Relaxed structures from a DFT study of B on Si's site next to Zr on Si's site in SiO2 (P3221)

They can include metastable forms, forms that only their symmetry keeps from distorting, and reference structures, such as a clean host or a free molecule. Many lattices were held, and may come from another functional. Learned potentials proposed many of the starting structures, and made any amorphous part.

A supercell with the defect (1 B, 96 O, 46 Si and 1 Zr atoms, charge -1), relaxed in r2SCAN:
144
Lattice="-12.2981 4.2602 0 -2.4596 -12.7805 0 7.3788 4.2602 10.8321" pbc="T T T"
Si -8.611 -6.255 0.004
Si -6.068 -2.003 0.002
B -13.592 -6.069 0.089
Si -8.478 2.206 0.096
O -12.143 -6.068 0.439
O -4.551 -10.215 0.597
O -9.544 -1.768 0.61
O -4.597 -1.789 0.628
O -11.92 2.419 0.591
O -7.166 -6.018 0.686
O -2.202 -5.989 0.691
O -6.973 2.353 0.651
O -4.677 -6.774 1.107
O -9.678 -6.712 1.114
O -2.114 -2.534 1.139
O -12.019 -2.455 1.174
O -7.078 -2.504 1.162
O -4.502 1.682 1.172
O -2.029 -10.74 1.288
O -9.463 1.625 1.251
Si -11.194 -6.462 1.661
Si -3.532 -10.665 1.782
Si -6.11 -6.518 1.799
Si -1.184 -6.514 1.83
Si -8.552 -2.275 1.781
Si -3.567 -2.252 1.79
Si -10.946 1.942 1.807
Si -5.968 1.875 1.811
O -11.596 -7.828 2.442
O -9.086 -3.655 2.41
O -11.511 0.574 2.443
O -1.611 0.699 2.38
O -6.617 -7.896 2.467
O -1.71 -7.87 2.506
O -4.107 -3.602 2.488
O -6.514 0.499 2.458
O -11.097 -5.301 2.816
O -5.988 -5.378 2.94
O -8.497 -1.154 2.946
O 1.385 -1.174 2.949
O -3.463 -1.089 2.904
O -3.66 -9.591 3.003
O -1.097 -5.402 3.009
O -5.934 2.994 2.97
Si -10.079 -4.281 3.528
Si -2.531 0.068 3.54
Si -7.547 -8.575 3.6
Si -2.663 -8.502 3.642
Si -0.138 -4.27 3.629
Si -5.074 -4.238 3.618
Si -7.55 -0.02 3.59
Si -10.008 4.264 3.598
O -8.601 -7.506 4.187
O -1.047 -3.09 4.245
O -8.468 1.168 4.176
O -3.493 1.168 4.232
O -3.581 -7.358 4.316
O -10.911 -3.105 4.258
O -6.032 -3.103 4.256
O 1.327 1.085 4.312
O -9.157 -4.991 4.653
O -1.572 -0.553 4.687
O -9.035 3.64 4.745
O -1.72 -9.161 4.782
O -4.16 -4.857 4.796
O 0.81 -4.871 4.797
O -6.694 -0.619 4.816
O -4.153 3.647 4.794
Si -8.607 -6.35 5.313
Si 1.335 -6.26 5.436
Si -6.073 -1.974 5.419
Si -1.093 -1.931 5.369
Si -8.527 2.246 5.384
Si 1.281 2.248 5.427
Si -3.61 2.262 5.419
Si -3.654 -6.232 5.468
O -7.102 -6.166 5.861
O -4.582 -1.649 5.936
O 0.358 -1.728 6.037
O -2.185 -6.005 6.097
O -9.505 -1.773 6.096
O -7.072 2.413 6.061
O -2.16 2.533 6.075
O 2.75 2.507 6.05
O 2.768 -2.531 6.544
O -2.113 -2.374 6.529
O 0.3 -6.755 6.578
O -4.668 -6.717 6.632
O -7.012 -2.487 6.639
O -4.612 1.716 6.568
O 0.302 1.776 6.625
O -7.09 5.992 6.551
Si -6.206 -6.625 7.136
Si -3.601 -2.185 7.114
Si -1.157 -6.52 7.232
Si 1.325 -2.271 7.214
Si -6.075 1.901 7.236
Si -1.166 2.022 7.242
Si 3.761 2.002 7.208
Si -8.486 -2.239 7.276
O -4.15 -3.573 7.674
O -4.215 4.714 7.714
O -1.674 -7.908 7.873
O -8.996 -3.658 7.857
O 0.768 -3.637 7.867
O -6.545 0.519 7.91
O -1.7 0.64 7.863
O 3.234 0.626 7.861
O -6.391 -5.567 8.324
O -3.578 -1.104 8.317
O -1.083 -5.41 8.4
O 3.847 -5.393 8.443
O 1.397 -1.159 8.385
O -6.047 3.02 8.41
O -1.101 3.134 8.412
O 3.865 3.123 8.366
Si 2.366 -8.533 9.019
Si -0.157 -4.26 9.044
Si -2.653 0.01 9.008
Si 2.305 0.006 9.028
Si -5.097 4.193 8.97
Si -0.153 4.272 9.046
Zr -5.337 -4.127 9.146
Si -7.478 -0.028 9.144
O 3.855 -3.056 9.614
O -6.005 5.361 9.619
O 1.441 -7.375 9.654
O -1.102 -3.126 9.685
O -3.588 1.144 9.665
O 1.354 1.149 9.655
O -1.084 5.42 9.686
O -6.454 -2.772 9.851
O -1.698 -0.611 10.15
O -4.13 3.647 10.148
O 0.769 -4.895 10.208
O 3.231 -0.583 10.212
O 0.792 3.649 10.204
O 5.744 3.6 10.18
O -6.638 -0.494 10.419
O -4.104 -4.892 10.466
Si 1.374 -6.261 10.825
Si 3.749 -1.992 10.818
Si 6.273 2.208 10.798
Si -3.64 2.265 10.823
